Relaxed structures: P42/mnm Bi2MgO6(110) on F-43m GaAs(110)

1 cell of Bi2MgO6(110) on 3 of GaAs(110), with [1-10] along [1-1-2]; the film is strained by +1.4% and +0.2% in the plane and +0.1% along its normal. The learned potential PET-MAD placed the film on the substrate, for up to three pairs of terminations. DFT then relaxed up to 6 Å on each side of the interface, with the rest of the substrate held and the rest of the film rigid, and the same atoms of each slab alone.

The strained slab of P42/mnm Bi2MgO6(110) alone (28 Bi, 14 Mg and 84 O atoms), relaxed in r2SCAN+rVV10:
126
Lattice="3.9949 5.6497 0 -7.9899 5.6497 0 0 0 38.4" pbc="T T F"
O 0.297 6.991 7.513
O 2.962 5.107 7.64
O -2.367 8.875 7.64
O -6.458 5.912 8.738
O -4.932 8.071 8.736
O -1.121 2.191 8.815
O -3.756 4.054 8.815
O 0.355 4.279 8.815
Bi 1.644 6.04 8.793
O -2.28 6.143 8.814
Bi -1.049 7.943 8.793
Mg -3.697 9.816 8.835
Bi 0.939 2.301 9.045
Bi -4.34 6.033 9.045
Mg -1.701 4.167 9.057
O 0.298 6.992 10.193
O 2.953 5.115 10.271
O -2.356 8.869 10.271
O -1.699 4.169 11.045
O 0.991 2.267 11.075
O -4.389 6.071 11.076
Bi 2.961 5.112 12.346
Mg 0.299 6.994 12.306
Bi -2.363 8.876 12.347
O -1.596 1.52 12.361
Bi -0.368 3.23 12.407
O -4.232 3.379 12.363
O 0.835 4.96 12.364
Bi -3.029 5.109 12.408
O -6.904 5.282 12.384
O -1.801 6.819 12.362
Mg -5.693 6.994 12.419
O -4.482 8.706 12.386
O 0.985 2.299 13.676
O -1.697 4.172 13.716
O -4.38 6.043 13.678
O 0.298 6.996 14.435
O 2.983 5.127 14.472
O -2.384 8.866 14.474
O -1.141 2.137 15.783
Bi 0.961 2.288 15.783
O -3.795 4.023 15.785
Mg -1.698 4.173 15.783
O 0.399 4.316 15.782
O -6.48 5.889 15.783
Bi 1.631 6.048 15.783
Bi -4.357 6.051 15.784
O -2.256 6.202 15.787
Bi -1.035 7.941 15.784
O -4.908 8.098 15.783
Mg -3.696 9.821 15.783
O 2.983 5.124 17.093
O 0.301 6.996 17.133
O -2.382 8.868 17.095
O 0.986 2.302 17.889
O -1.699 4.171 17.852
O -4.382 6.041 17.89
O -1.599 1.491 19.199
Bi -0.366 3.223 19.2
O -4.253 3.378 19.204
O 0.856 4.962 19.2
Bi -3.033 5.116 19.201
Bi 2.958 5.113 19.199
O -6.905 5.273 19.2
O -1.797 6.848 19.202
Mg -5.694 6.996 19.2
Mg 0.3 6.998 19.2
O -4.482 8.714 19.199
Bi -2.359 8.876 19.201
O 0.985 2.299 20.51
O -1.697 4.172 20.549
O -4.38 6.043 20.512
O 2.983 5.127 21.306
O 0.298 6.996 21.268
O -2.384 8.866 21.307
O -1.141 2.137 22.616
Bi 0.961 2.288 22.616
O -3.795 4.023 22.619
Mg -1.698 4.173 22.617
O 0.399 4.316 22.616
O -6.48 5.889 22.616
Bi 1.631 6.048 22.616
Bi -4.357 6.051 22.618
O -2.256 6.202 22.62
Bi -1.035 7.941 22.618
O -4.908 8.098 22.617
Mg -3.696 9.821 22.616
O 2.983 5.124 23.927
O -2.382 8.868 23.929
O 0.301 6.996 23.966
O 0.986 2.302 24.723
O -1.699 4.171 24.685
O -4.382 6.041 24.724
O -1.596 1.516 26.048
Bi -0.369 3.229 25.987
O 0.836 4.96 26.043
Bi -3.029 5.109 25.988
O -6.906 5.282 26.021
O -1.8 6.821 26.045
Mg -5.696 6.993 25.98
O -4.482 8.703 26.018
O -4.235 3.377 26.05
Bi 2.96 5.11 26.051
Mg 0.297 6.995 26.081
Bi -2.364 8.877 26.053
O 0.996 2.268 27.322
O -1.696 4.172 27.35
O -4.39 6.073 27.323
O 2.951 5.105 28.145
O -2.363 8.864 28.147
O 0.296 6.988 28.196
Mg -1.703 4.164 29.331
Bi 0.934 2.295 29.352
Bi -4.339 6.028 29.352
O -1.129 2.191 29.584
O -3.754 4.048 29.594
O 0.349 4.275 29.602
Bi 1.639 6.037 29.592
O -2.279 6.133 29.603
Bi -1.047 7.938 29.593
Mg -3.703 9.81 29.6
O -6.46 5.906 29.684
O -4.94 8.061 29.705
O 2.948 5.117 30.774
O -2.359 8.856 30.773
O 0.296 6.987 30.871
